Relaxed structures from a DFT study of Hf on Al's site next to interstitial H in Al2O3 (R-3c)

They can include metastable forms, forms that only their symmetry keeps from distorting, and reference structures, such as a clean host or a free molecule. Many lattices were held, and may come from another functional. Learned potentials proposed many of the starting structures, and made any amorphous part.

A supercell with the defect (75 Al, 1 H, 1 Hf and 114 O atoms), relaxed in r2SCAN:
191
Lattice="4.7596 10.9917 -4.3321 7.1393 -9.6178 -4.3321 -11.8989 -1.374 -4.3321" pbc="T T T"
Al 0.001 -0.003 -11.063
Al 0.008 -2.75 -10.579
Al -2.375 1.368 -10.585
Al 2.374 1.368 -10.579
O -3.095 -5.389 -9.751
O -3.103 -2.863 -9.751
O -0.919 4.115 -9.751
O -0.92 -4.122 -9.747
O 1.653 -2.856 -9.735
O -0.725 -1.265 -9.745
O 4.026 -1.262 -9.735
O -3.291 -0.002 -9.743
O 1.459 -0.004 -9.735
O 6.215 0.002 -9.746
O -0.729 1.259 -9.746
O 4.026 1.26 -9.745
O -3.104 2.85 -9.741
O 1.65 2.858 -9.747
O -3.098 5.365 -9.73
Al -4.73 -5.518 -8.91
Al 0.002 -5.496 -8.909
Al -2.371 -1.381 -8.908
Al 2.38 -1.374 -8.85
Al 7.138 -1.372 -8.909
Al -4.753 2.735 -8.897
Al -0.001 2.746 -8.909
Al 4.749 2.744 -8.908
Al -2.367 6.866 -8.89
Al -4.764 -8.248 -8.42
Al -2.375 -4.126 -8.427
Al 2.378 -4.119 -8.416
Al -4.724 0.008 -8.423
Al 0.004 0 -8.416
Al 4.757 -0.003 -8.416
Al 9.516 0 -8.42
Al -2.379 4.119 -8.42
Al 2.373 4.12 -8.427
Al -4.76 8.244 -8.409
O -3.842 -9.612 -7.568
O -6.411 -8.362 -7.579
O -1.651 -8.357 -7.579
O -4.02 -6.769 -7.587
O 0.725 -6.762 -7.58
O -6.189 -5.521 -7.589
O -1.463 -5.504 -7.585
O 3.3 -5.497 -7.582
O -4.025 -4.239 -7.583
O 0.716 -4.248 -7.595
O 5.493 -4.231 -7.592
O -6.42 -2.633 -7.578
O -1.651 -2.641 -7.591
O 3.104 -2.641 -7.564
O 7.877 -2.637 -7.585
O -3.831 -1.382 -7.583
O 0.92 -1.367 -7.564
O 5.7 -1.378 -7.595
O 10.442 -1.373 -7.579
O -6.341 -0.082 -7.569
O -1.651 -0.109 -7.582
O 3.115 -0.113 -7.564
O 7.873 -0.113 -7.58
O -4.016 1.495 -7.581
O 0.723 1.504 -7.595
O 5.491 1.485 -7.582
O 10.25 1.484 -7.578
O 8.062 2.731 -7.581
O -6.211 2.751 -7.579
O -1.459 2.753 -7.579
O 3.298 2.751 -7.592
O -4.03 4.014 -7.578
O 0.725 4.018 -7.584
O 5.478 4.009 -7.583
O -6.414 5.601 -7.568
O -1.652 5.608 -7.579
O 3.1 5.605 -7.583
O -3.834 6.873 -7.577
O 0.907 6.866 -7.587
O -6.41 8.127 -7.577
O -1.644 8.133 -7.568
O -4.035 9.731 -7.577
Al 0.001 -2.753 -6.768
Al 4.763 -2.745 -6.768
Al 2.375 1.376 -6.768
Al -7.133 -6.884 -6.741
Al -2.379 -6.877 -6.74
Al 2.373 -6.868 -6.738
Al -4.754 -2.758 -6.74
Al 9.525 -2.744 -6.74
Al -7.13 1.387 -6.741
Al -2.375 1.379 -6.738
Al 7.141 1.367 -6.738
Al -4.758 5.498 -6.731
Al -0.006 5.499 -6.74
Al 4.748 5.496 -6.74
Al -2.383 9.618 -6.731
Al 2.372 -9.619 -6.253
Al -4.762 -5.504 -6.263
Al -0.012 -5.501 -6.264
Al 4.764 -5.504 -6.266
Al -2.389 -1.374 -6.266
Al 7.15 -1.381 -6.264
Al -9.511 2.75 -6.263
Al -4.757 2.755 -6.253
Al 0.001 2.761 -6.264
Al 4.764 2.756 -6.266
Al 2.373 6.876 -6.263
Al -7.076 -1.319 -6.232
Al 7.155 6.787 -6.232
Al -2.382 6.877 -6.247
Al 2.38 -1.374 -6.11
O 1.404 -2.85 -5.46
O 4.145 -1.48 -5.459
O 1.589 0.209 -5.46
O 4.02 -9.728 -5.409
O 1.643 -8.141 -5.411
O 6.391 -8.114 -5.406
O -0.928 -6.873 -5.418
O 3.833 -6.876 -5.42
O -3.12 -5.617 -5.418
O 1.64 -5.631 -5.418
O 6.416 -5.612 -5.42
O -5.489 -4.013 -5.42
O -0.771 -4.032 -5.422
O 4.043 -4.024 -5.436
O -3.309 -2.751 -5.42
O 6.256 -2.773 -5.422
O -8.003 -2.712 -5.378
O -10.309 -1.453 -5.378
O -5.463 -1.478 -5.406
O -0.747 -1.49 -5.436
O -7.857 0.131 -5.397
O -3.112 0.118 -5.42
O 6.436 0.114 -5.418
O -10.439 1.374 -5.42
O -5.676 1.382 -5.409
O -0.937 1.394 -5.418
O 3.843 1.392 -5.436
O -7.864 2.642 -5.419
O -3.112 2.647 -5.411
O 6.418 2.636 -5.42
O 1.653 2.683 -5.422
O -5.486 4.235 -5.414
O -0.729 4.239 -5.418
O 4.032 4.241 -5.42
O -3.301 5.501 -5.413
O 1.455 5.511 -5.418
O 6.211 5.47 -5.406
O -0.73 6.76 -5.415
O 4.029 6.76 -5.42
O 6.412 8.286 -5.377
O 1.643 8.356 -5.419
O 3.815 9.618 -5.397
Al 4.745 -8.243 -4.565
Al 2.391 -4.176 -4.587
Al -2.414 -4.136 -4.578
Al -9.522 0.013 -4.558
Al -4.752 0.012 -4.565
Al -0.053 0.018 -4.587
Al 4.801 0.037 -4.587
Al -2.378 4.133 -4.576
Al 2.384 4.159 -4.578
Al 4.749 8.235 -4.558
H 2.379 -1.374 -4.336
Al 2.369 -6.905 -4.091
Al -0.067 -2.795 -4.139
Al 4.833 -2.782 -4.139
Al -4.762 -2.742 -4.088
Al -7.138 1.376 -4.088
Al -2.405 1.401 -4.091
Al 2.372 1.455 -4.139
Al 0.001 5.502 -4.094
Al 4.765 5.495 -4.087
O -1.687 -2.871 -3.257
O -1.647 2.87 -3.251
O 3.116 2.897 -3.257
O 0.924 4.13 -3.251
O 3.112 5.399 -3.255
O 3.099 -5.46 -3.237
O 0.929 -4.115 -3.246
O 3.242 -3.077 -3.238
O -4.037 -1.259 -3.247
O 0.473 -1.269 -3.238
O -6.22 -0.001 -3.246
O -1.519 0.046 -3.237
O 3.424 0.224 -3.238
O -4.046 1.27 -3.249
O 0.731 1.252 -3.246
Hf 2.379 -1.374 -2.61
Al -2.396 -1.373 -2.409
Al 0.006 2.758 -2.408
Al -0.08 0.027 -1.9

A supercell with the defect (151 Al, 1 H, 1 Hf and 228 O atoms), relaxed in r2SCAN:
381
Lattice="4.7596 8.2438 12.9963 -4.7596 8.2438 -12.9963 -11.8989 6.8698 8.6642" pbc="T T T"
Al -4.759 8.244 -11.069
Al -7.134 9.615 -10.588
O -5.488 9.505 -9.744
Al -9.491 10.969 -8.907
Al -4.76 8.243 -8.422
O -3.839 6.869 -7.582
O -6.409 8.131 -7.581
O -4.033 9.727 -7.582
O -6.216 10.991 -7.58
Al -7.135 9.614 -6.737
Al -2.382 6.87 -6.257
Al -9.514 10.986 -6.257
Al -4.764 10.99 -6.26
O -3.303 5.498 -5.415
O -5.489 6.758 -5.415
O -7.867 8.353 -5.414
O -3.111 8.352 -5.415
O -5.682 9.616 -5.415
O -7.867 10.878 -5.415
O -3.12 10.871 -5.416
O -10.244 12.476 -5.417
O -5.491 12.475 -5.416
O -12.762 13.776 -5.377
Al -2.381 4.129 -4.573
Al -4.761 8.243 -4.572
Al -11.883 12.361 -4.559
Al -7.139 12.362 -4.573
Al -2.413 12.352 -4.575
Al -4.761 5.497 -4.09
Al -7.141 9.616 -4.09
Al -2.382 9.612 -4.092
Al -14.279 13.74 -4.081
Al -9.511 13.742 -4.084
Al -4.768 13.741 -4.093
O -1.651 2.868 -3.25
O -6.412 11.102 -3.25
O -3.853 12.359 -3.252
O -1.686 13.613 -3.255
O -1.653 5.388 -3.25
O -4.031 6.981 -3.25
O -6.219 8.243 -3.249
O -1.461 8.242 -3.249
O -8.79 9.505 -3.25
O -4.032 9.505 -3.249
O -11.166 11.102 -3.246
O -1.657 11.097 -3.248
O -13.352 12.366 -3.248
O -8.596 12.365 -3.248
O -11.158 13.627 -3.237
O -6.412 13.628 -3.248
O -13.554 15.228 -3.247
Al -7.141 6.869 -2.403
Al -2.382 6.87 -2.407
Al -9.516 10.989 -2.406
Al -4.765 10.988 -2.407
Al -11.897 15.114 -2.406
Al -7.138 15.114 -2.405
Al -2.381 4.124 -1.925
Al -4.76 8.243 -1.926
Al -11.896 12.366 -1.919
Al -7.14 12.366 -1.925
Al -2.388 12.363 -1.926
Al -14.281 16.49 -1.919
O -0.75 1.506 -1.074
O -0.729 4.016 -1.082
O -3.108 5.608 -1.084
O -5.68 6.872 -1.086
O -0.922 6.87 -1.083
O -7.869 8.133 -1.083
O -3.109 8.133 -1.083
O -10.249 9.731 -1.087
O -5.489 9.729 -1.084
O -0.733 9.726 -1.082
O -12.821 10.992 -1.084
O -8.06 10.993 -1.086
O -3.304 10.991 -1.082
O -10.247 12.255 -1.08
O -5.491 12.254 -1.082
O -0.733 12.25 -1.084
O -3.117 13.848 -1.084
O -12.629 13.851 -1.082
O -7.868 13.851 -1.082
O -15.201 15.112 -1.082
O -10.441 15.114 -1.081
O -5.683 15.114 -1.083
O -0.945 15.112 -1.064
O -12.628 16.375 -1.084
O -7.868 16.376 -1.082
Al -4.759 5.498 -0.246
Al -7.14 9.618 -0.246
Al -2.383 9.616 -0.241
Al -14.279 13.74 -0.239
Al -9.519 13.741 -0.242
Al -4.764 13.739 -0.241
Al -0.006 2.754 0.247
Al -7.141 6.868 0.244
Al -2.378 6.87 0.241
Al -9.522 10.996 0.238
Al -4.759 10.993 0.24
Al -0.003 10.982 0.247
Al -11.9 15.113 0.241
Al -7.139 15.114 0.24
Al -2.385 15.113 0.244
O -1.654 2.639 1.086
O -4.023 4.233 1.079
O -6.199 5.493 1.067
O -1.456 5.496 1.083
O -4.024 6.761 1.082
O -6.406 8.357 1.079
O -1.65 8.355 1.083
O -8.597 9.625 1.072
O -3.836 9.619 1.081
O -11.173 10.889 1.079
O -6.41 10.883 1.08
O -1.653 10.88 1.084
O -13.551 12.478 1.083
O -8.79 12.479 1.082
O -4.031 12.477 1.083
O -10.978 13.741 1.082
O -6.218 13.741 1.082
O -1.462 13.737 1.087
O -13.552 15.001 1.082
O -8.79 15.001 1.081
O -4.032 15.001 1.085
O -11.172 16.593 1.082
O -6.408 16.597 1.081
O -1.652 16.601 1.085
O -13.363 17.854 1.079
O -8.598 17.858 1.079
Al -2.377 4.122 1.925
Al -9.523 8.246 1.895
Al -4.756 8.246 1.921
Al 0 8.241 1.927
Al -11.9 12.37 1.924
Al -7.139 12.369 1.924
Al -2.382 12.364 1.928
Al -14.283 16.485 1.924
Al -9.519 16.485 1.922
Al -4.758 16.486 1.925
Al -4.75 5.493 2.4
Al 0.001 5.496 2.406
Al -11.901 9.628 2.4
Al -7.134 9.628 2.397
Al -2.376 9.62 2.407
Al -9.517 13.741 2.403
Al -4.758 13.739 2.407
Al -0.001 13.736 2.414
Al -11.907 17.854 2.4
Al -7.133 17.853 2.397
O -3.096 2.855 3.25
O -5.643 4.098 3.243
O -0.918 4.122 3.25
O -7.756 5.391 3.204
O -3.103 5.383 3.249
O -5.464 6.988 3.245
O -0.727 6.981 3.249
O -8.057 8.261 3.226
O -5.482 9.512 3.243
O -10.247 9.551 3.243
O -12.63 11.109 3.248
O -7.863 11.112 3.245
O -3.107 11.105 3.248
O -10.444 12.378 3.248
O -5.678 12.368 3.248
O -12.631 13.629 3.249
O -7.866 13.63 3.246
O -5.487 15.222 3.249
O -0.729 15.224 3.25
O -12.826 16.484 3.248
O -8.06 16.48 3.243
O -3.299 16.485 3.248
O -10.255 17.726 3.245
O -5.483 17.742 3.245
O -12.667 19.325 3.243
O -7.855 19.334 3.227
O -3.291 8.247 3.251
O -0.728 9.507 3.25
O -0.923 12.365 3.253
O -3.108 13.628 3.25
O -10.25 15.216 3.251
Al 0 2.747 4.091
Al -7.099 6.908 4.076
Al -2.373 6.867 4.091
Al -9.513 11.027 4.089
Al -4.758 10.996 4.09
Al 0.001 10.992 4.092
Al -11.905 15.111 4.091
Al -7.137 15.112 4.09
Al -2.378 15.112 4.092
Al -9.507 19.182 4.076
Al -9.528 8.324 4.525
Al -11.964 20.561 4.525
Al -2.375 4.123 4.573
Al 0 8.245 4.573
Al -4.726 8.258 4.572
Al -11.903 12.369 4.573
Al -7.134 12.371 4.571
Al -2.38 12.366 4.575
Al -9.525 16.452 4.571
Al -4.756 16.48 4.572
O -4.024 4.008 5.416
O 0.728 4.009 5.415
O -6.421 5.612 5.42
O -1.648 5.607 5.414
O -3.83 6.865 5.414
O 0.919 6.868 5.413
O -8.476 7.094 5.426
O -11.169 8.121 5.419
O -1.649 8.133 5.415
O -6.343 8.164 5.427
O -4.016 9.741 5.414
O 0.727 9.731 5.414
O -8.786 9.766 5.409
O -10.979 10.999 5.416
O -6.212 11 5.414
O -1.456 10.994 5.416
O -8.789 12.268 5.411
O -4.029 12.258 5.416
O 0.729 12.256 5.415
O -11.172 13.851 5.416
O -6.406 13.85 5.416
O -1.65 13.851 5.415
O -8.594 15.098 5.414
O -3.836 15.112 5.416
O -11.178 16.372 5.414
O -6.405 16.368 5.413
O -8.797 17.899 5.427
O -4.018 17.964 5.412
O -10.968 19.242 5.419
O -6.187 19.213 5.409
O -8.656 20.281 5.426
Al -4.752 5.49 6.258
Al -0.001 5.494 6.256
Al -11.898 9.627 6.257
Al -7.132 9.634 6.254
Al -2.374 9.62 6.26
Al -9.521 13.739 6.26
Al -4.758 13.74 6.26
Al -0.001 13.74 6.258
Al -7.129 17.847 6.254
Al -11.908 17.858 6.258
Al -2.38 6.87 6.739
Al 2.369 6.869 6.729
Al -9.516 10.997 6.738
Al -4.754 10.995 6.741
Al -0.003 10.995 6.739
Al -11.901 15.113 6.739
Al -7.138 15.108 6.741
Al -2.38 15.112 6.74
Al -7.075 6.926 6.765
Al -9.503 19.152 6.765
O -3.297 5.493 7.582
O 1.448 5.495 7.578
O -10.309 6.791 7.619
O -5.459 6.766 7.591
O -0.732 6.759 7.581
O -7.858 8.375 7.6
O -3.105 8.358 7.581
O 1.643 8.358 7.576
O -10.443 9.622 7.58
O -5.674 9.626 7.589
O -0.922 9.619 7.58
O -7.866 10.888 7.581
O -3.106 10.882 7.583
O 1.643 10.888 7.583
O -10.247 12.477 7.582
O -5.488 12.478 7.583
O -0.73 12.478 7.582
O -8.061 13.738 7.584
O -3.301 13.739 7.582
O -10.249 14.998 7.582
O -5.487 15.001 7.582
O -7.864 16.589 7.588
O -10.449 17.833 7.591
O -5.675 17.855 7.581
O -7.856 19.104 7.6
O -10.247 20.651 7.619
Al -0.004 8.243 8.422
Al -9.524 8.26 8.437
Al -4.746 8.256 8.433
Al -11.898 12.368 8.423
Al -7.138 12.368 8.426
Al -2.38 12.367 8.426
Al -9.515 16.471 8.433
Al -4.757 16.484 8.426
Al -11.91 20.597 8.437
Al -7.135 9.623 8.909
Al -2.377 9.621 8.907
Al 2.351 9.641 8.903
Al -9.518 13.735 8.907
Al -4.76 13.739 8.908
Al -7.136 17.855 8.909
O 0.719 6.981 9.746
O -6.215 8.244 9.749
O -1.462 8.244 9.747
O -4.027 9.509 9.749
O 0.712 9.513 9.746
O -11.169 11.105 9.747
O -1.653 11.106 9.747
O -8.597 12.365 9.747
O -3.838 12.367 9.749
O 0.921 12.368 9.748
O -11.17 13.628 9.746
O -6.41 13.629 9.749
O -1.652 13.63 9.749
O -8.79 15.22 9.749
O -4.03 15.224 9.748
O -8.791 17.747 9.749
O -11.172 21.867 9.749
O -4.026 6.983 9.752
O -10.983 8.255 9.76
O 3.24 8.287 9.759
O -8.791 9.51 9.75
O -6.408 11.106 9.751
O -10.978 16.482 9.752
O -6.216 16.484 9.751
O -11.178 19.336 9.759
Al 2.362 6.867 10.586
Al -9.518 10.995 10.59
Al -4.759 10.995 10.595
Al -0.007 10.997 10.59
Al -7.138 15.111 10.595
Al -9.519 19.233 10.591
Al -4.759 8.244 11.075
Al -0.005 8.247 11.071
Al -7.134 12.367 11.076
Al -2.385 12.371 11.075
Al -9.52 16.487 11.075
Al -4.761 16.483 11.075
O 1.64 8.134 11.921
O -10.249 9.73 11.916
O -5.488 9.728 11.91
O -0.731 9.73 11.912
O -8.063 10.99 11.91
O -3.302 10.992 11.913
O 1.455 10.994 11.913
O -10.25 12.254 11.911
O -5.488 12.257 11.923
O -0.729 12.255 11.91
O -7.869 13.85 11.914
O -3.111 13.851 11.923
O -10.442 15.112 11.914
O -5.68 15.112 11.923
O -7.87 16.376 11.911
O -10.247 17.972 11.916
O -10.247 20.498 11.914
Al -7.139 9.617 12.751
Al -2.38 9.619 12.751
Al 2.363 9.623 12.764
Al -9.519 13.739 12.751
Al -4.76 13.74 12.805
Al -7.141 17.862 12.751
Al -9.521 10.988 13.235
Al -4.761 10.994 13.241
Al 0.001 10.995 13.234
Al -7.137 15.113 13.241
Al -9.519 19.237 13.238
O 0.92 9.62 14.08
O -6.424 10.866 14.063
O -1.646 10.878 14.069
O -8.795 12.473 14.068
O -4.035 12.472 14.092
O -6.221 13.746 14.093
O -8.794 15.005 14.075
O -4.024 15.002 14.092
O -6.417 16.617 14.063
O -8.602 17.866 14.078
Al -7.14 12.361 14.891
Al -2.376 12.368 14.891
Al -9.522 16.49 14.918
Al -4.759 13.74 15.544
O -5.733 12.265 16.2
O -7.886 13.623 16.223
O -5.55 15.32 16.2
O -8.079 16.505 16.241
Al -7.193 15.13 17.073
H -4.76 13.739 17.325
Al -2.305 12.333 17.522
O -6.666 13.844 18.423
Hf -4.76 13.74 19.051
Al -7.22 15.141 19.761

A supercell with the defect (151 Al, 1 Hf and 228 O atoms, charge +1), relaxed in r2SCAN:
380
Lattice="4.7596 8.2438 12.9963 -4.7596 8.2438 -12.9963 -11.8989 6.8698 8.6642" pbc="T T T"
Al -4.759 8.244 -11.07
Al -7.14 9.616 -10.588
O -5.49 9.505 -9.748
Al -9.524 10.989 -8.905
Al -4.761 8.241 -8.423
O -3.837 6.87 -7.583
O -6.411 8.133 -7.582
O -4.031 9.729 -7.581
O -6.218 10.991 -7.584
Al -7.144 9.615 -6.74
Al -2.379 6.869 -6.259
Al -9.522 10.99 -6.258
Al -4.763 10.973 -6.255
O -3.303 5.503 -5.416
O -5.49 6.758 -5.415
O -3.109 8.349 -5.414
O -7.869 8.354 -5.415
O -5.683 9.613 -5.414
O -7.874 10.875 -5.416
O -3.11 10.86 -5.411
O -10.248 12.478 -5.415
O -5.525 12.459 -5.422
O -12.819 13.74 -5.415
Al -2.377 4.147 -4.572
Al -4.763 8.24 -4.572
Al -11.898 12.365 -4.573
Al -7.163 12.356 -4.572
Al -2.364 12.292 -4.53
Al -4.761 5.498 -4.091
Al -7.141 9.615 -4.091
Al -2.383 9.591 -4.089
Al -14.277 13.74 -4.087
Al -9.523 13.742 -4.091
Al -4.79 13.706 -4.066
O -13.357 12.366 -3.25
O -1.649 13.64 -3.278
O -1.645 2.867 -3.245
O -1.649 5.386 -3.249
O -4.03 6.981 -3.249
O -6.217 8.244 -3.249
O -1.456 8.239 -3.247
O -8.79 9.507 -3.249
O -4.031 9.503 -3.248
O -11.17 11.103 -3.25
O -6.412 11.104 -3.249
O -1.648 11.093 -3.246
O -8.6 12.366 -3.249
O -3.838 12.351 -3.227
O -11.171 13.629 -3.249
O -6.42 13.629 -3.245
O -13.549 15.225 -3.248
Al -7.139 6.87 -2.408
Al -2.381 6.869 -2.405
Al -9.521 10.991 -2.407
Al -4.766 10.98 -2.397
Al -11.899 15.113 -2.407
Al -7.149 15.113 -2.398
Al -2.381 4.125 -1.921
Al -4.76 8.24 -1.924
Al -11.898 12.368 -1.926
Al -7.142 12.362 -1.92
Al -2.387 12.361 -1.904
Al -14.278 16.484 -1.927
O -0.731 1.481 -1.089
O -0.729 4.01 -1.082
O -3.109 5.608 -1.082
O -5.681 6.87 -1.083
O -0.921 6.869 -1.083
O -7.868 8.132 -1.082
O -3.109 8.132 -1.083
O -10.247 9.728 -1.083
O -5.489 9.728 -1.083
O -0.729 9.73 -1.082
O -12.821 10.995 -1.087
O -8.062 10.991 -1.083
O -3.301 10.988 -1.076
O -10.248 12.254 -1.083
O -5.49 12.254 -1.082
O -0.731 12.259 -1.089
O -12.628 13.851 -1.083
O -7.868 13.852 -1.082
O -3.109 13.854 -1.087
O -15.201 15.114 -1.083
O -10.441 15.114 -1.082
O -5.677 15.114 -1.089
O -0.923 15.112 -1.088
O -12.629 16.375 -1.083
O -7.867 16.376 -1.083
Al -4.76 5.497 -0.24
Al -7.139 9.617 -0.241
Al -2.38 9.615 -0.239
Al -14.279 13.744 -0.242
Al -9.52 13.739 -0.24
Al -4.763 13.738 -0.237
Al 0 2.748 0.244
Al -7.136 6.871 0.24
Al -2.381 6.869 0.24
Al -9.516 10.993 0.241
Al -4.76 10.991 0.246
Al -0.001 10.991 0.244
Al -11.899 15.11 0.241
Al -7.141 15.114 0.246
Al -2.38 15.113 0.25
O -1.651 2.636 1.082
O -4.031 4.233 1.082
O -6.218 5.496 1.082
O -1.458 5.495 1.081
O -4.031 6.759 1.083
O -6.41 8.355 1.083
O -1.652 8.356 1.08
O -8.597 9.618 1.083
O -3.838 9.617 1.084
O -11.166 10.881 1.084
O -6.41 10.881 1.083
O -1.65 10.881 1.083
O -13.549 12.48 1.083
O -8.79 12.478 1.082
O -4.03 12.479 1.081
O -10.977 13.74 1.083
O -6.218 13.74 1.082
O -1.458 13.739 1.08
O -13.55 15.003 1.083
O -8.791 15.002 1.083
O -4.031 15.003 1.08
O -11.172 16.595 1.084
O -6.409 16.597 1.082
O -1.65 16.599 1.08
O -13.356 17.861 1.085
O -8.595 17.86 1.082
Al -2.382 4.122 1.921
Al -9.512 8.247 1.924
Al -4.76 8.243 1.925
Al -0.004 8.244 1.911
Al -11.898 12.368 1.924
Al -7.14 12.366 1.925
Al -2.381 12.366 1.927
Al -14.28 16.482 1.924
Al -9.517 16.486 1.925
Al -4.76 16.487 1.927
Al -4.761 5.496 2.406
Al -0.007 5.494 2.399
Al -11.885 9.625 2.406
Al -7.136 9.62 2.407
Al -2.383 9.62 2.406
Al -9.518 13.739 2.407
Al -4.76 13.74 2.41
Al -0.001 13.741 2.408
Al -11.899 17.846 2.406
Al -7.137 17.859 2.407
O -3.11 2.858 3.248
O -5.68 4.122 3.249
O -0.922 4.122 3.249
O -7.863 5.385 3.25
O -3.111 5.383 3.246
O -5.487 6.981 3.25
O -0.737 6.983 3.241
O -3.301 8.245 3.249
O -5.487 9.507 3.249
O -0.73 9.509 3.248
O -7.868 11.103 3.249
O -3.108 11.103 3.25
O -10.441 12.366 3.249
O -5.681 12.365 3.248
O -0.922 12.367 3.248
O -12.628 13.627 3.25
O -7.868 13.628 3.249
O -3.108 13.629 3.249
O -10.248 15.224 3.25
O -5.488 15.225 3.249
O -0.729 15.225 3.248
O -8.062 16.488 3.249
O -3.301 16.487 3.248
O -10.251 17.748 3.25
O -5.488 17.749 3.248
O -7.861 19.344 3.248
O -12.63 19.363 3.24
O -8.055 8.246 3.25
O -10.246 9.505 3.253
O -12.625 11.101 3.25
O -12.822 16.486 3.253
Al -0.006 2.743 4.087
Al -7.134 6.869 4.092
Al -2.39 6.869 4.083
Al -9.516 10.996 4.092
Al -4.76 10.992 4.091
Al -0.001 11 4.087
Al -11.896 15.11 4.092
Al -7.139 15.113 4.091
Al -2.38 15.114 4.092
Al -9.498 19.22 4.092
Al -0.022 8.254 4.549
Al -2.395 4.111 4.562
Al -4.761 8.247 4.573
Al -9.494 8.253 4.575
Al -11.895 12.367 4.574
Al -7.138 12.367 4.573
Al -2.383 12.368 4.573
Al -9.519 16.482 4.574
Al -4.76 16.487 4.574
Al -11.855 20.6 4.598
O -4.034 4.01 5.415
O 0.731 4.008 5.412
O -6.41 5.607 5.415
O -1.68 5.602 5.404
O 0.874 6.83 5.369
O -8.594 6.871 5.417
O -3.84 6.873 5.416
O -11.162 8.14 5.418
O -6.41 8.133 5.415
O -1.652 8.132 5.418
O -8.787 9.732 5.417
O -4.031 9.729 5.416
O 0.726 9.73 5.412
O -10.976 10.992 5.416
O -6.218 10.992 5.415
O -1.458 10.993 5.416
O -8.79 12.254 5.415
O -4.031 12.254 5.415
O 0.729 12.256 5.412
O -11.169 13.851 5.415
O -6.41 13.851 5.415
O -1.651 13.851 5.414
O -8.598 15.113 5.415
O -3.837 15.114 5.415
O -11.17 16.375 5.416
O -6.41 16.376 5.414
O -8.789 17.97 5.414
O -4.032 17.973 5.413
O -10.973 19.227 5.419
O -6.219 19.235 5.415
O -8.789 20.496 5.415
Al -0.081 5.442 6.234
Al -4.762 5.495 6.257
Al -11.894 9.627 6.266
Al -7.136 9.619 6.258
Al -2.386 9.622 6.256
Al -9.518 13.74 6.255
Al -4.76 13.74 6.256
Al -0.001 13.744 6.256
Al -11.893 17.853 6.266
Al -7.137 17.86 6.257
Al -7.137 6.872 6.74
Al -2.393 6.877 6.738
Al -9.516 10.993 6.74
Al -4.763 10.994 6.738
Al -0.014 11.003 6.741
Al -11.898 15.111 6.74
Al -7.138 15.114 6.738
Al -2.381 15.113 6.739
Al -9.514 19.235 6.743
Hf 2.38 6.869 6.855
O 1.384 5.346 7.617
O -3.302 5.499 7.582
O -10.245 6.761 7.588
O -5.489 6.759 7.582
O -0.714 6.752 7.572
O -7.868 8.355 7.581
O -3.109 8.357 7.586
O 1.558 8.494 7.617
O -10.441 9.618 7.582
O -5.68 9.618 7.582
O -0.938 9.629 7.586
O -7.868 10.88 7.582
O -3.114 10.884 7.583
O 1.654 10.92 7.575
O -10.247 12.477 7.581
O -5.489 12.477 7.581
O -0.731 12.481 7.582
O -8.061 13.74 7.581
O -3.302 13.74 7.581
O -10.248 15.002 7.582
O -5.489 15.002 7.582
O -7.868 16.598 7.581
O -10.442 17.862 7.582
O -5.682 17.861 7.581
O -7.867 19.124 7.582
O -10.247 20.72 7.583
Al -9.516 8.245 8.425
Al -4.764 8.243 8.424
Al -11.898 12.366 8.42
Al -7.139 12.366 8.419
Al -2.381 12.371 8.423
Al -9.518 16.488 8.419
Al -4.759 16.487 8.421
Al -11.896 20.608 8.426
Al -0.071 8.267 8.467
Al -7.138 9.617 8.903
Al -2.4 9.634 8.907
Al 2.366 9.661 8.93
Al -9.518 13.74 8.899
Al -4.759 13.74 8.903
Al -7.138 17.862 8.903
O -4.032 6.982 9.748
O 0.739 6.974 9.718
O -10.979 8.244 9.748
O -6.218 8.244 9.747
O 3.291 8.239 9.718
O -8.79 9.504 9.745
O -4.035 9.507 9.748
O -11.17 11.103 9.745
O -6.41 11.103 9.746
O -1.653 11.105 9.749
O -8.597 12.367 9.746
O -3.838 12.366 9.748
O 0.923 12.367 9.748
O -11.169 13.628 9.746
O -6.41 13.628 9.746
O -1.65 13.629 9.748
O -8.791 15.224 9.747
O -4.031 15.225 9.748
O -10.978 16.488 9.746
O -6.216 16.489 9.745
O -8.79 17.75 9.745
O -11.171 19.347 9.746
O -11.171 21.872 9.746
O -1.468 8.246 9.75
O 0.717 9.514 9.768
Al 2.38 6.87 10.604
Al -9.517 10.988 10.575
Al -4.761 10.992 10.586
Al -0.006 11.003 10.599
Al -7.136 15.117 10.574
Al -9.518 19.237 10.584
Al -4.761 8.243 11.072
Al 0 8.252 11.092
Al -7.134 12.361 11.063
Al -2.381 12.368 11.071
Al -9.517 16.495 11.063
Al -4.756 16.489 11.069
O 1.653 8.132 11.909
O -10.249 9.727 11.912
O -5.486 9.728 11.91
O -0.732 9.73 11.919
O -8.058 10.984 11.905
O -3.3 10.991 11.912
O 1.459 10.993 11.915
O -10.247 12.249 11.905
O -5.489 12.254 11.914
O -0.73 12.255 11.914
O -7.864 13.855 11.905
O -3.107 13.851 11.913
O -10.446 15.115 11.905
O -5.679 15.113 11.912
O -7.863 16.383 11.905
O -10.247 17.973 11.913
O -10.248 20.5 11.912
Al -7.133 9.609 12.747
Al -9.52 13.74 12.682
Al -7.135 17.871 12.747
Al -2.379 9.616 12.758
Al 2.379 9.621 12.759
Al -4.752 13.738 12.751
Al -9.516 10.968 13.213
Al -4.743 10.985 13.226
Al 0 10.993 13.241
Al -7.12 15.128 13.213
Al -9.521 19.253 13.226
O -8.731 12.455 14.032
O -8.801 15.064 14.033
O 0.923 9.617 14.078
O -6.391 10.858 14.069
O -1.651 10.88 14.079
O -4.03 12.477 14.076
O -6.216 13.742 14.076
O -4.029 15.002 14.08
O -6.411 16.6 14.082
O -8.587 17.89 14.069
Al -7.052 12.322 14.898
Al -2.376 12.363 14.92
Al -9.525 16.585 14.898
Al -4.742 13.746 15.405
O -5.648 12.342 16.238
O -8.074 16.477 16.236
O -7.701 13.639 16.281
O -5.469 15.233 16.25
Al -7.083 15.164 17.131
Al -2.377 12.366 17.57
O -6.397 13.858 18.433
Al -4.746 13.74 19.263
Al -7.131 15.11 19.756
